Relaxed crystal structures

NaLiV2O6 (C2/c), relaxed in r2SCAN:
{"group": "C2/c", "cell": {"a": 10.032, "b": 9.933, "c": 5.758, "beta": 111.76}, "sites": [["Na", "4e", 0, 0.1019, 0.25], ["Li", "4e", 0, 0.7859, 0.25], ["V", "8f", 0.1882, 0.415, 0.2085], ["O", "8f", 0.1188, 0.2676, 0.1], ["O", "8f", 0.134, 0.0928, 0.681], ["O", "8f", 0.1362, 0.4645, 0.4617]]}

KNaV2O6 (C2/c), relaxed in r2SCAN:
{"group": "C2/c", "cell": {"a": 10.574, "b": 10.005, "c": 5.797, "beta": 104.46}, "sites": [["Na", "4e", 0, 0.9055, 0.25], ["K", "4e", 0, 0.3038, 0.25], ["V", "8f", 0.2859, 0.0858, 0.2213], ["O", "8f", 0.1254, 0.0863, 0.1498], ["O", "8f", 0.3437, 0.2369, 0.2843], ["O", "8f", 0.347, 0.0146, -0.0157]]}

KNa(IO3)2 (R3), relaxed in r2SCAN:
{"group": "R3", "cell": {"a": 5.978, "c": 16.506}, "sites": [["Na", "3a", 0, 0, 0.712], ["K", "3a", 0, 0, 0.2399], ["I", "3a", 0, 0, 0.0016], ["I", "3a", 0, 0, 0.489], ["O", "9b", 0.0695, 0.3909, 0.1053], ["O", "9b", 0.2415, 0.3622, 0.6179]]}

CsNa(IO3)2 (R3), relaxed in r2SCAN:
{"group": "R3", "cell": {"a": 6.175, "c": 17.101}, "sites": [["Na", "3a", 0, 0, 0.712], ["Cs", "3a", 0, 0, 0.249], ["I", "3a", 0, 0, 0.0078], ["I", "3a", 0, 0, 0.4872], ["O", "9b", 0.0704, 0.4085, 0.1054], ["O", "9b", 0.2071, 0.3659, 0.6261]]}

RbNa(IO3)2 (R3), relaxed in r2SCAN:
{"group": "R3", "cell": {"a": 6.069, "c": 16.627}, "sites": [["Na", "3a", 0, 0, 0.712], ["Rb", "3a", 0, 0, 0.2473], ["I", "3a", 0, 0, 0.0035], ["I", "3a", 0, 0, 0.4878], ["O", "9b", 0.0719, 0.3984, 0.104], ["O", "9b", 0.2196, 0.3626, 0.6201]]}

NaBa2IO6 (Fm-3m), relaxed in r2SCAN:
{"group": "Fm-3m", "cell": {"a": 8.346}, "sites": [["I", "4a", 0, 0, 0], ["Na", "4b", 0.5, 0.5, 0.5], ["Ba", "8c", 0.25, 0.25, 0.25], ["O", "24e", 0.2256, 0, 0]]}

NaAg(IO3)2 (P21/c), relaxed in r2SCAN:
{"group": "P2_1/n", "cell": {"a": 5.857, "b": 6.458, "c": 8.002, "beta": 89.45}, "sites": [["Na", "2b", 0.5, 0, 0], ["Ag", "2c", 0.5, 0, 0.5], ["I", "4e", -0.011, 0.0115, 0.2497], ["O", "4e", 0.2815, 0.101, 0.242], ["O", "4e", -0.1415, 0.1588, 0.0807], ["O", "4e", -0.1266, 0.1694, 0.4192]]}

NaTl(IO3)2 (R3), relaxed in r2SCAN:
{"group": "R3", "cell": {"a": 6.058, "c": 16.51}, "sites": [["Na", "3a", 0, 0, 0.712], ["Tl", "3a", 0, 0, 0.2512], ["I", "3a", 0, 0, 0.0052], ["I", "3a", 0, 0, 0.4864], ["O", "9b", 0.0672, 0.4038, 0.1018], ["O", "9b", 0.2342, 0.3648, 0.621]]}

NaSr2IO6 (P21/c), relaxed in r2SCAN:
{"group": "P2_1/n", "cell": {"a": 5.753, "b": 5.813, "c": 8.133, "beta": 90.06}, "sites": [["I", "2b", 0.5, 0, 0], ["Na", "2c", 0.5, 0, 0.5], ["Sr", "4e", -0.0074, 0.0375, 0.2492], ["O", "4e", 0.072, 0.4788, 0.2752], ["O", "4e", 0.6845, 0.2614, 0.0412], ["O", "4e", 0.7392, 0.3108, 0.4654]]}

RbNa(IO3)2 (Pc), relaxed in r2SCAN:
{"group": "Pc", "cell": {"a": 9.141, "b": 6.042, "c": 6.379, "beta": 86.8}, "sites": [["Na", "2a", 0.25, 0.7584, 0.07], ["Rb", "2a", 0.7296, 0.7573, 0.0277], ["I", "2a", -0.0002, 0.2512, 0.0049], ["I", "2a", 0.4625, 0.2417, 0.0513], ["O", "2a", 0.0387, 0.5084, 0.139], ["O", "2a", 0.9394, 1.0741, 0.2219], ["O", "2a", 0.183, 0.1458, 0.9458], ["O", "2a", 0.4053, 0.4049, 0.2816], ["O", "2a", 0.4615, 0.9668, 0.1671], ["O", "2a", 0.6595, 0.2907, 0.0371]]}

RbNa(IO3)2 (P21/c), relaxed in r2SCAN:
{"group": "P2_1/n", "cell": {"a": 6.106, "b": 6.734, "c": 8.839, "beta": 90.67}, "sites": [["Na", "2b", 0.5, 0, 0], ["Rb", "2c", 0.5, 0, 0.5], ["I", "4e", -0.0052, 0.0231, 0.2364], ["O", "4e", 0.2646, 0.126, 0.2081], ["O", "4e", -0.1654, 0.1341, 0.0851], ["O", "4e", -0.0996, 0.1752, 0.391]]}
